Relaxed crystal structures

MgIn2SiN4 (I-42m), relaxed in r2SCAN:
{"group": "I-42m", "cell": {"a": 4.783, "c": 9.036}, "sites": [["Mg", "2a", 0, 0, 0], ["In", "4d", 0, 0.5, 0.25], ["Si", "2b", 0, 0, 0.5], ["N", "8i", 0.2188, 0.2188, 0.3939]]}
